Relaxed point defects in Mg4N2S (R-3m)

Each is one defect in a periodic cell, named by the atoms that it adds and removes. Nearby atoms may have rearranged, and its site needn't be the most stable one. Unless it was free, the lattice is the bulk crystal's, which may come from another functional.

La in place of one Mg atom (LaMg27N14S7, charge +1), loosely relaxed in r2SCAN+rVV10:
49
Lattice="7.2784 6.3033 0 -1.8196 9.4549 0 0 4.2022 9.3006" pbc="T T T"
S 5.465 15.752 0.171
Mg 5.244 7.49 1.41
Mg 0.226 10.634 1.419
Mg 5.471 13.393 1.405
Mg 0.029 4.143 1.474
Mg 3.688 4.252 1.473
Mg 1.753 7.352 1.47
Mg 3.649 10.508 1.473
N 5.231 7.504 3.334
N 0.23 10.645 3.345
N 5.467 13.389 3.333
N 0.047 4.129 3.399
N 1.734 7.357 3.391
N 3.647 10.508 3.391
N 1.879 13.731 3.396
La 5.454 15.752 3.542
Mg 0.025 6.19 3.761
Mg 3.539 6.343 3.753
Mg 1.901 9.435 3.757
Mg 5.441 9.537 3.76
Mg 3.591 12.549 3.758
Mg 0.087 12.684 3.76
Mg 0.024 4.155 5.573
Mg 1.766 7.356 5.57
Mg 5.347 7.426 5.587
Mg 3.64 10.506 5.579
Mg 0.112 10.572 5.583
Mg 5.459 13.527 5.59
Mg 1.848 13.702 5.572
N -0.005 6.25 5.947
N 3.597 6.327 5.909
N 1.832 9.44 5.908
N 5.461 9.477 5.949
N 0.032 12.627 5.946
N 3.617 12.597 5.914
N 5.45 15.756 5.897
Mg 1.839 9.44 7.823
Mg 3.614 12.606 7.828
Mg 1.798 15.764 7.823
Mg 5.451 15.76 7.825
Mg 0.016 6.247 7.874
Mg 5.489 9.505 7.876
Mg -0.02 12.633 7.872
S 1.846 7.377 9.284
S 0.014 10.466 9.253
S 3.606 10.518 9.281
S 1.844 13.651 9.281
S 5.459 13.68 9.258
S 3.618 16.799 9.262

La in place of one Mg atom (LaMg27N14S7, charge -1, atomic moments summing to 0.7 μB), loosely relaxed in r2SCAN+rVV10:
49
Lattice="7.2784 6.3033 0 -1.8196 9.4549 0 0 4.2022 9.3006" pbc="T T T"
S 0.005 0.102 0.062
S 1.832 3.124 0.069
S 5.354 9.324 0.239
S 3.469 12.617 0.233
S 0.166 6.357 0.262
Mg -0.017 4.156 1.447
Mg 0.057 10.5 1.42
Mg 5.466 13.661 1.387
Mg 3.545 4.246 1.519
Mg 5.406 7.252 1.458
Mg 1.954 7.402 1.489
Mg 3.565 10.495 1.503
N 0.052 10.526 3.335
N 5.472 13.641 3.313
N 0.013 4.195 3.377
N 5.426 7.347 3.367
N 1.865 7.373 3.414
N 3.637 10.528 3.424
N 1.81 13.69 3.44
Mg 5.469 15.763 3.61
Mg 0.041 6.294 3.674
Mg 5.45 9.472 3.706
Mg 0.002 12.631 3.733
Mg 3.617 12.621 3.714
Mg 3.635 6.294 3.78
Mg 1.85 9.453 3.754
Mg 5.419 7.399 5.445
Mg 0.062 10.548 5.426
Mg 5.482 13.6 5.414
Mg -0.004 4.205 5.532
Mg 1.816 7.366 5.557
Mg 3.65 10.516 5.573
Mg 1.819 13.659 5.595
N 5.474 15.763 5.666
N 0 6.292 5.88
N 1.805 9.473 5.919
N 5.447 9.454 5.89
N 0 12.596 5.903
N 3.665 12.639 5.924
N 3.662 6.315 5.958
La 5.472 15.78 7.731
Mg -0.055 6.503 7.818
Mg 5.632 9.346 7.824
Mg -0.181 12.509 7.84
Mg 1.69 9.387 7.856
Mg 3.662 12.565 7.858
Mg 1.796 15.799 7.888
S 3.651 10.438 9.216
S 1.81 13.636 9.227

La in place of one Mg atom (LaMg27N14S7, charge -3, atomic moments summing to 0.7 μB), loosely relaxed in r2SCAN+rVV10:
49
Lattice="7.2784 6.3033 0 -1.8196 9.4549 0 0 4.2022 9.3006" pbc="T T T"
S 0.011 0.093 0.03
S 1.926 3.106 0.013
S 1.687 9.358 0.103
S 5.492 9.293 0.337
S 3.522 12.753 0.32
S 0.168 6.278 0.43
Mg 5.396 7.2 1.441
Mg 0.018 10.539 1.428
Mg 3.592 10.493 1.393
Mg 5.502 13.696 1.409
Mg 0.062 4.085 1.489
Mg 3.535 4.323 1.478
Mg 1.961 7.388 1.515
N 0.027 10.537 3.349
N 3.631 10.506 3.343
N 5.468 13.649 3.33
N 0.006 4.18 3.415
N 5.407 7.319 3.356
N 1.843 7.367 3.436
N 1.784 13.695 3.404
Mg 5.461 15.765 3.627
Mg 0.025 6.287 3.683
Mg 1.84 9.457 3.735
Mg 5.438 9.45 3.682
Mg 3.605 12.602 3.668
Mg 3.605 6.301 3.788
Mg 0 12.627 3.756
Mg 5.443 13.615 5.419
Mg -0.017 4.199 5.546
Mg 5.412 7.363 5.45
Mg 0.033 10.531 5.467
Mg 1.806 7.365 5.575
Mg 3.638 10.514 5.563
Mg 1.812 13.659 5.554
N 5.459 15.767 5.66
N 3.63 12.585 5.84
N -0.033 6.289 5.892
N 3.606 6.322 5.92
N 5.435 9.433 5.883
N 1.821 9.47 5.884
N 0.007 12.622 5.897
Mg -0.024 6.53 7.834
Mg 1.605 9.408 7.823
Mg 5.576 9.365 7.831
Mg -0.179 12.408 7.83
Mg 3.662 12.964 7.766
Mg 2.128 15.591 7.835
La 5.462 15.771 7.789
S 3.621 10.53 9.147

La in place of one Mg atom (LaMg27N14S7, charge -2, atomic moments summing to 1.1 μB), loosely relaxed in r2SCAN+rVV10:
49
Lattice="7.2784 6.3033 0 -1.8196 9.4549 0 0 4.2022 9.3006" pbc="T T T"
S 0.007 0.095 0.048
S 1.889 3.111 0.034
S 1.751 9.403 0.026
S 0.158 6.324 0.333
S 5.422 9.307 0.297
S 3.503 12.702 0.298
Mg 5.394 7.217 1.45
Mg 0.038 10.523 1.425
Mg 5.485 13.676 1.405
Mg 0.028 4.121 1.461
Mg 3.534 4.297 1.497
Mg 1.952 7.398 1.497
Mg 3.583 10.504 1.46
N 0.039 10.529 3.341
N 5.47 13.643 3.325
N 0.012 4.183 3.391
N 5.415 7.329 3.36
N 1.85 7.371 3.42
N 3.636 10.519 3.391
N 1.794 13.694 3.42
Mg 5.465 15.762 3.622
Mg 0.032 6.288 3.677
Mg 1.847 9.456 3.747
Mg 5.444 9.457 3.695
Mg 0.003 12.625 3.744
Mg 3.609 12.615 3.69
Mg 3.615 6.299 3.783
Mg 5.416 7.373 5.449
Mg 0.043 10.532 5.447
Mg 5.463 13.606 5.414
Mg -0.011 4.198 5.538
Mg 1.809 7.366 5.564
Mg 3.644 10.517 5.572
Mg 1.813 13.662 5.572
N 5.467 15.764 5.663
N -0.018 6.286 5.883
N 3.622 6.319 5.931
N 5.441 9.439 5.884
N 1.817 9.472 5.894
N 0.004 12.602 5.904
N 3.646 12.614 5.88
Mg -0.03 6.51 7.823
Mg 1.64 9.387 7.83
Mg 5.601 9.353 7.825
Mg -0.187 12.462 7.84
Mg 3.658 12.785 7.822
La 5.465 15.761 7.765
Mg 2.008 15.69 7.862
S 3.632 10.501 9.165

La in place of one Mg atom (LaMg27N14S7, atomic moments summing to 0.3 μB), loosely relaxed in r2SCAN+rVV10:
49
Lattice="7.2784 6.3033 0 -1.8196 9.4549 0 0 4.2022 9.3006" pbc="T T T"
S 0.09 6.212 0.074
S 3.535 12.541 0.068
S -1.805 9.553 0.298
Mg 5.262 7.531 1.393
Mg 0.244 10.64 1.421
Mg 5.463 13.415 1.363
Mg 0.021 4.113 1.472
Mg 3.668 4.268 1.471
Mg 1.802 7.328 1.478
Mg 3.609 10.48 1.466
N 5.22 7.511 3.325
N 5.47 13.398 3.305
N 0.046 4.119 3.399
N 1.742 7.357 3.404
N 3.638 10.507 3.388
N 0.245 10.645 3.351
N 1.884 13.744 3.395
La 5.452 15.762 3.521
Mg 0.019 6.192 3.749
Mg 3.598 12.553 3.744
Mg 3.545 6.344 3.762
Mg 1.905 9.429 3.769
Mg 5.427 9.543 3.763
Mg 0.095 12.686 3.762
Mg 0.023 4.147 5.563
Mg 1.765 7.352 5.582
Mg 5.344 7.428 5.569
Mg 3.642 10.509 5.588
Mg 0.115 10.574 5.569
Mg 5.459 13.55 5.594
Mg 1.85 13.698 5.578
N -0.009 6.246 5.944
N 3.601 6.327 5.919
N 1.827 9.439 5.921
N 5.435 9.483 5.924
N 0.055 12.634 5.921
N 3.623 12.601 5.904
N 5.444 15.74 5.871
Mg 5.692 9.378 7.847
Mg 1.856 9.452 7.842
Mg -0.223 12.507 7.844
Mg 3.615 12.604 7.824
Mg 1.797 15.73 7.838
Mg 5.456 16.011 7.799
Mg -0.009 6.248 7.878
S 3.668 10.505 9.245
S 5.439 13.737 9.213
S 1.84 7.368 9.265
S 1.797 13.596 9.254

La in place of one Mg atom (LaMg27N14S7, charge +2, atomic moments summing to 0.8 μB), loosely relaxed in r2SCAN+rVV10:
49
Lattice="7.2784 6.3033 0 -1.8196 9.4549 0 0 4.2022 9.3006" pbc="T T T"
S -1.801 9.467 0.193
Mg 5.26 7.466 1.402
Mg 3.665 10.499 1.446
Mg 0.258 10.649 1.386
Mg 5.455 13.431 1.389
Mg 0.023 4.169 1.458
Mg 3.689 4.256 1.455
Mg 1.758 7.342 1.46
N 5.262 7.444 3.348
N 0.3 10.686 3.348
N 5.429 13.463 3.335
N 0.016 4.149 3.392
N 1.726 7.348 3.388
N 3.641 10.482 3.378
N 1.872 13.709 3.387
La 5.532 15.799 3.539
Mg 0.01 6.214 3.776
Mg 3.523 6.326 3.766
Mg 1.931 9.39 3.782
Mg 5.45 9.519 3.783
Mg 3.586 12.541 3.77
Mg 0.058 12.736 3.789
Mg 0.003 4.172 5.591
Mg 1.761 7.346 5.591
Mg 5.358 7.395 5.598
Mg 3.645 10.498 5.601
Mg 0.147 10.597 5.636
Mg 5.44 13.56 5.596
Mg 1.853 13.696 5.59
N -0.029 6.264 5.943
N 3.594 6.316 5.908
N 1.838 9.435 5.918
N 5.459 9.459 5.944
N 0.019 12.646 5.947
N 3.618 12.59 5.913
N 5.467 15.773 5.881
Mg 1.847 9.441 7.837
Mg 3.624 12.601 7.832
Mg 1.797 15.764 7.825
Mg 5.46 15.764 7.821
Mg 0.008 6.259 7.874
Mg 5.491 9.493 7.875
Mg -0.022 12.656 7.879
S 1.844 7.384 9.289
S 0.012 10.481 9.253
S 3.616 10.517 9.284
S 1.854 13.649 9.283
S 5.466 13.675 9.265
S 3.615 16.796 9.263

La in place of one Mg atom (LaMg27N14S7, charge +2, atomic moments summing to 0.8 μB), relaxed in HSE06:
49
Lattice="7.2784 6.3033 0 -1.8196 9.4549 0 0 4.2022 9.3006" pbc="T T T"
S -1.795 9.471 0.199
Mg 5.258 7.47 1.404
Mg 0.269 10.647 1.366
Mg 5.458 13.439 1.399
Mg 0.015 4.172 1.466
Mg 3.692 4.251 1.463
Mg 1.756 7.328 1.468
Mg 3.666 10.504 1.453
N 5.286 7.431 3.344
N 0.326 10.686 3.338
N 5.436 13.51 3.336
N 0.007 4.144 3.392
N 1.731 7.332 3.39
N 3.631 10.493 3.379
N 1.864 13.696 3.387
La 5.539 15.825 3.552
Mg -0.005 6.214 3.774
Mg 3.536 6.319 3.767
Mg 1.95 9.364 3.789
Mg 5.44 9.512 3.782
Mg 3.597 12.556 3.768
Mg 0.044 12.751 3.795
Mg -0.009 4.169 5.594
Mg 1.757 7.33 5.594
Mg 5.346 7.401 5.601
Mg 3.638 10.507 5.604
Mg 5.443 13.561 5.597
Mg 1.849 13.688 5.592
Mg 0.156 10.597 5.651
N -0.035 6.258 5.947
N 3.593 6.308 5.911
N 1.836 9.425 5.918
N 5.445 9.459 5.946
N 0.01 12.64 5.948
N 3.618 12.594 5.914
N 5.468 15.781 5.863
Mg 1.851 9.434 7.832
Mg 3.631 12.6 7.827
Mg 1.796 15.76 7.823
Mg 5.456 15.77 7.798
Mg 0.004 6.256 7.871
Mg 5.489 9.497 7.871
Mg -0.028 12.661 7.874
S 0.01 10.479 9.243
S 1.84 7.387 9.289
S 3.614 10.515 9.283
S 1.861 13.637 9.282
S 5.465 13.687 9.258
S 3.622 16.797 9.259

La in place of one Mg atom (LaMg27N14S7, charge +1), loosely relaxed in HSE06:
49
Lattice="7.2784 6.3033 0 -1.8196 9.4549 0 0 4.2022 9.3006" pbc="T T T"
S 5.466 15.749 0.178
Mg 5.247 7.493 1.411
Mg 0.225 10.633 1.421
Mg 5.47 13.391 1.407
Mg 0.029 4.145 1.48
Mg 3.688 4.25 1.479
Mg 1.754 7.349 1.475
Mg 3.652 10.507 1.478
N 5.253 7.497 3.332
N 0.217 10.636 3.343
N 5.47 13.409 3.331
N 0.051 4.134 3.398
N 1.741 7.357 3.39
N 3.651 10.509 3.391
N 1.88 13.731 3.395
La 5.457 15.752 3.557
Mg 0.023 6.196 3.761
Mg 3.548 6.344 3.753
Mg 1.9 9.438 3.755
Mg 5.443 9.534 3.76
Mg 3.596 12.551 3.758
Mg 0.086 12.678 3.761
Mg 0.022 4.155 5.573
Mg 1.764 7.355 5.569
Mg 5.339 7.429 5.59
Mg 3.638 10.505 5.579
Mg 0.116 10.577 5.588
Mg 5.457 13.52 5.595
Mg 1.847 13.701 5.571
N -0.009 6.249 5.95
N 3.594 6.325 5.911
N 1.828 9.438 5.909
N 0.028 12.627 5.948
N 3.614 12.594 5.917
N 5.445 15.756 5.885
N 5.457 9.476 5.951
Mg 1.839 9.439 7.819
Mg 3.614 12.604 7.826
Mg 1.791 15.758 7.82
Mg 5.448 15.767 7.807
Mg 0.017 6.241 7.871
Mg 5.492 9.509 7.873
Mg -0.023 12.639 7.869
S 0.015 10.464 9.247
S 1.842 7.38 9.284
S 3.605 10.516 9.281
S 1.848 13.646 9.283
S 5.464 13.69 9.251
S 3.613 16.796 9.257

La in place of one Mg atom (LaMg27N14S7, atomic moments summing to 0.3 μB), relaxed in HSE06:
49
Lattice="7.2784 6.3033 0 -1.8196 9.4549 0 0 4.2022 9.3006" pbc="T T T"
S 0.088 6.207 0.065
S 3.532 12.542 0.063
S -1.808 9.547 0.303
Mg 5.262 7.534 1.395
Mg 0.245 10.638 1.42
Mg 5.465 13.412 1.369
Mg 0.021 4.114 1.476
Mg 3.666 4.27 1.475
Mg 1.802 7.327 1.481
Mg 3.613 10.479 1.472
N 5.238 7.503 3.324
N 0.233 10.636 3.347
N 5.471 13.416 3.306
N 0.05 4.124 3.396
N 1.747 7.358 3.402
N 3.644 10.508 3.389
N 1.884 13.743 3.394
La 5.454 15.761 3.536
Mg 0.017 6.197 3.747
Mg 3.602 12.554 3.747
Mg 3.549 6.343 3.761
Mg 1.906 9.432 3.766
Mg 5.43 9.539 3.762
Mg 0.095 12.681 3.761
Mg 0.022 4.15 5.557
Mg 1.762 7.35 5.58
Mg 5.332 7.43 5.569
Mg 3.642 10.509 5.59
Mg 0.123 10.577 5.566
Mg 5.455 13.548 5.604
Mg 1.847 13.695 5.578
N -0.015 6.246 5.949
N 3.596 6.323 5.922
N 1.826 9.437 5.922
N 5.434 9.481 5.925
N 0.05 12.632 5.924
N 3.62 12.599 5.911
N 5.44 15.741 5.86
Mg 5.692 9.383 7.841
Mg 1.863 9.453 7.836
Mg -0.222 12.512 7.84
Mg 3.615 12.604 7.826
Mg 1.789 15.72 7.835
Mg 5.453 16.018 7.781
Mg -0.012 6.249 7.878
S 5.441 13.743 9.213
S 1.84 7.373 9.262
S 3.665 10.505 9.25
S 1.805 13.592 9.259

La in place of one Mg atom (LaMg27N14S7, charge -1), relaxed in HSE06:
49
Lattice="7.2784 6.3033 0 -1.8196 9.4549 0 0 4.2022 9.3006" pbc="T T T"
S 0.176 6.137 0.183
S 3.431 12.489 0.163
S 0.015 0.237 0.425
Mg 5.462 13.466 1.265
Mg 5.259 7.568 1.42
Mg 0.275 10.66 1.442
Mg 0.017 4.065 1.495
Mg 3.634 4.291 1.486
Mg 1.834 7.317 1.509
Mg 3.599 10.462 1.491
N 5.471 13.422 3.235
N 0.048 4.109 3.418
N 1.75 7.357 3.433
N 5.224 7.502 3.352
N 3.64 10.504 3.409
N 0.249 10.634 3.373
N 1.886 13.753 3.405
La 5.457 15.761 3.523
Mg 0.002 6.197 3.729
Mg 3.614 12.56 3.729
Mg 3.545 6.341 3.79
Mg 1.913 9.426 3.794
Mg 5.421 9.537 3.791
Mg 0.103 12.681 3.786
Mg 0.024 4.149 5.566
Mg 1.753 7.343 5.605
Mg 5.322 7.427 5.574
Mg 3.644 10.514 5.608
Mg 0.129 10.574 5.57
Mg 5.455 13.565 5.623
Mg 1.853 13.688 5.591
N 3.593 6.314 5.948
N 1.829 9.435 5.949
N 5.415 9.483 5.927
N 0.073 12.635 5.922
N 3.631 12.604 5.917
N 5.439 15.724 5.858
N -0.026 6.247 5.957
Mg 5.817 9.302 7.823
Mg -0.333 12.43 7.821
Mg 3.617 12.603 7.84
Mg 5.457 16.17 7.767
Mg -0.036 6.24 7.897
Mg 1.873 9.466 7.868
Mg 1.79 15.695 7.864
S 1.834 7.367 9.245
S 5.419 13.77 9.213
S 3.707 10.507 9.255
S 1.786 13.55 9.271
